Relaxed structures from a DFT study of Tl on In's site at the I2 stacking fault on (0001) in InN (P63mc)

They can include metastable forms and reference structures, such as a clean host or a free molecule. Learned potentials proposed many of the starting structures, and made any amorphous part.

A guest at one site (In95N96Tl), relaxed in r2SCAN:
192
Lattice="10.6427 -6.1446 0 0 12.2892 0 -1.7738 -1.0241 22.9259" pbc="T T T"
N 5.32 -3.07 2.151
N 8.867 -3.069 2.153
N 0 0.002 2.239
N 3.55 0.002 2.153
N 7.095 0.001 2.152
N 1.775 3.076 2.153
N 5.322 3.074 2.151
N 8.867 3.071 2.153
N 0 6.145 2.151
N 3.547 6.146 2.152
N 7.092 6.146 2.153
N 1.775 9.216 2.152
In 3.546 -2.046 2.848
In 7.092 -2.045 2.848
In 5.323 1.027 2.848
In 8.869 1.023 2.848
In 0 4.097 2.847
In 3.55 4.099 2.848
In 7.095 4.098 2.848
In 1.773 7.167 2.847
In 5.318 7.171 2.848
In 8.855 -5.111 2.86
In 1.787 1.033 2.86
In 0 10.227 2.86
N 8.863 -5.117 5.026
N 3.547 -2.047 5.015
N 7.094 -2.047 5.015
N 1.779 1.028 5.026
N 5.322 1.025 5.015
N 8.869 1.024 5.015
N 0 4.097 5.015
N 3.548 4.098 5.015
N 7.095 4.097 5.015
N 1.774 7.169 5.015
N 5.32 7.17 5.015
N 0 10.235 5.026
In 5.321 -3.071 5.709
In 8.868 -3.068 5.713
In 0 0.001 5.703
In 3.551 0 5.713
In 7.095 0.001 5.709
In 1.774 3.076 5.713
In 5.321 3.073 5.709
In 8.866 3.071 5.713
In 0 6.145 5.709
In 3.547 6.145 5.709
In 7.092 6.144 5.713
In 1.776 9.216 5.713
N 5.322 -3.072 7.876
N 8.869 -3.07 7.879
N 0 0.001 7.873
N 3.549 0 7.879
N 7.095 0 7.876
N 1.774 3.074 7.879
N 5.321 3.073 7.877
N 8.868 3.072 7.879
N 0 6.145 7.876
N 3.548 6.145 7.876
N 7.094 6.144 7.879
N 1.775 9.217 7.879
In 8.87 -5.12 8.571
In 3.548 -2.048 8.575
In 7.095 -2.047 8.574
In 1.773 1.024 8.57
In 5.322 1.025 8.574
In 8.869 1.024 8.574
In 0 4.098 8.575
In 3.548 4.097 8.574
In 7.094 4.096 8.575
In 1.774 7.169 8.574
In 5.321 7.169 8.574
In 0 10.242 8.571
N 8.869 -5.12 10.745
N 3.548 -2.048 10.747
N 7.095 -2.048 10.747
N 1.774 1.025 10.744
N 5.322 1.025 10.746
N 8.869 1.025 10.746
N 0 4.097 10.747
N 3.548 4.097 10.747
N 7.095 4.097 10.748
N 1.774 7.169 10.746
N 5.321 7.169 10.746
N 0 10.242 10.745
In 7.095 -4.096 11.448
In 1.773 -1.023 11.448
In 5.321 -1.023 11.449
In 8.869 -1.024 11.448
In 0 2.048 11.448
In 3.547 2.048 11.447
In 7.095 2.048 11.449
In 1.774 5.121 11.449
In 5.321 5.121 11.45
In 8.869 5.121 11.448
In 0 8.194 11.448
In 3.547 8.193 11.448
N 7.095 -4.096 13.621
N 1.774 -1.023 13.621
N 5.321 -1.023 13.621
N 8.869 -1.023 13.621
N 0 2.049 13.621
N 3.547 2.049 13.62
N 7.095 2.049 13.622
N 1.774 5.121 13.621
N 5.321 5.122 13.622
N 8.869 5.121 13.622
N 0 8.193 13.621
N 3.548 8.193 13.621
In 5.321 -3.072 14.32
In 8.869 -3.071 14.319
In 0 0.001 14.321
In 3.548 0.001 14.32
In 7.095 0 14.321
In 1.774 3.073 14.32
In 5.32 3.072 14.319
In 8.869 3.073 14.321
In 0 6.145 14.32
In 3.547 6.146 14.321
In 7.095 6.145 14.321
In 1.774 9.217 14.319
N 5.32 -3.071 16.487
N 8.869 -3.07 16.485
N 0 0.001 16.489
N 3.549 0.002 16.487
N 7.095 -0.001 16.487
N 1.775 3.074 16.487
N 5.319 3.072 16.485
N 8.869 3.073 16.489
N 0 6.144 16.487
N 3.546 6.146 16.487
N 7.094 6.146 16.489
N 1.775 9.217 16.485
In 7.095 -4.093 17.178
In 1.776 -1.024 17.178
In 5.321 -1.023 17.182
In 8.869 -1.023 17.183
In 3.547 2.049 17.183
In 7.092 2.048 17.178
In 0 2.052 17.178
In 1.774 5.121 17.182
In 5.319 5.12 17.178
In 8.869 5.122 17.18
In 0.002 8.192 17.178
In 3.548 8.194 17.183
N 7.095 -4.09 19.344
N 1.778 -1.026 19.344
N 5.321 -1.023 19.349
N 7.09 2.047 19.344
N 0 2.055 19.344
N 1.774 5.122 19.349
N 5.317 5.119 19.344
N 0.005 8.191 19.344
N 8.869 -1.022 19.351
N 3.547 2.049 19.351
N 8.869 5.122 19.351
N 3.548 8.194 19.351
In 5.321 -3.07 20.044
In 8.869 -3.071 20.044
In 0.005 0.004 20.027
In 3.548 0.001 20.044
In 7.094 0.001 20.044
In 1.774 3.074 20.044
In 5.321 3.073 20.044
In 8.869 3.067 20.027
In 0.001 6.145 20.044
In 3.547 6.145 20.044
In 7.09 6.149 20.028
In 1.774 9.218 20.044
N 5.313 -3.064 22.212
N 8.868 -3.071 22.214
N 0.065 0.039 22.186
N 3.556 0.004 22.212
N 7.092 -0.008 22.212
N 8.868 2.999 22.186
N 1.78 3.08 22.212
N 5.321 3.074 22.214
N 0.001 6.137 22.212
N 3.538 6.149 22.212
N 7.029 6.184 22.186
N 1.773 9.218 22.214
Tl 8.869 -7.167 22.912
In 3.548 -4.095 22.908
In 7.088 -4.079 22.911
In 1.79 -1.025 22.911
In 5.321 -1.022 22.91
In 8.868 -1.022 22.908
In 3.546 2.049 22.908
In 7.084 2.036 22.911
In 0.006 2.065 22.911
In 1.773 5.122 22.91
In 5.304 5.119 22.911
In 0.01 8.181 22.91
